Crystal record: CoZnSn2O6 (R3)

CoZnSn2O6 was built from FeZnSn2O6 (R3; itself a constructed crystal) by replacing Fe by Co.

We optimised the atoms and lattice with plane-wave PBEsol in our DFT code, keeping the symmetry. For comparison we relaxed it with the machine-learned potential SevenNet-l3i5 and r2SCAN (our DFT code).

Computing times, on virtual CPUs of a shared AMD EPYC server
Method | k-points | One run
PBEsol (our DFT code) | 7×7×7 | 72 s on 1 CPU
r2SCAN (our DFT code) | 7×7×7 | 70 s on 1 CPU
HSE06 (our DFT code) | 7×7×7 | 90 s on 8 CPUs
HSE06 (VASP) | 4×4×4 | not given
SevenNet-l3i5 | n/a | under 1 s on 1 CPU
PBEsol+DMFT (w2dynamics) | 8×8×8 | not given
One run is the wall time to compute the 10-atom cell from scratch, at fixed geometry with those k-points, plus any analysis of its bands, orbitals and charges, which differs between methods. DMFT's k-points and times are for primitive cells, which can have fewer atoms, and one run covers its bands and all the iterations of its loop.

Bulk CoZnSn2O6 was computed with parallel spins. At its relaxed geometry under PBEsol, the lower of two antiparallel starts ends within 15 meV per magnetic atom, so the true order is left open.

The crystal is trigonal (R3). Its primitive cell in JSON:
{"lattice_angstrom": [[2.6507, 1.5304, 4.6509], [-2.6507, 1.5304, 4.6509], [0.0, -3.0608, 4.6509]], "species": ["O", "O", "O", "O", "O", "O", "Co", "Zn", "Sn", "Sn"], "fractional": [[0.321, 0.9184, 0.6096], [0.9184, 0.6096, 0.321], [0.6096, 0.321, 0.9184], [0.8146, 0.1175, 0.4207], [0.1175, 0.4207, 0.8146], [0.4207, 0.8146, 0.1175], [0.7254, 0.7254, 0.7254], [0.0015, 0.0015, 0.0015], [0.5126, 0.5126, 0.5126], [0.2179, 0.2179, 0.2179]]}

Method | Band gap (eV) | Formation energy (eV/atom) | Spin moment per atom (μB) | Volume per atom (Å³)
PBEsol | 0.00 | −1.388 | 0.30 | 11.32
SevenNet-l3i5 | n/a | n/a | n/a | 11.85
r2SCAN | 0.64 | −1.617 | 0.30 | 11.37

It has no band gap in PBEsol, and the states at the Fermi level are mainly Co d. Dynamical mean-field theory (PBEsol+DMFT in w2dynamics; U = 8.1 eV and J = 0.88 eV on Co d; a static U of 8 eV on O p) describes the paramagnet at 600 K. Such results depend on U and J, and a gap is typically 0.6 eV off. The paramagnet is an insulator, whose gap is set by a wide band with few states. It has a gap of about 1.8 eV and unscreened d moments of up to 2.9 μB.

At 0 K, PBEsol finds no imaginary vibration at the zone centre.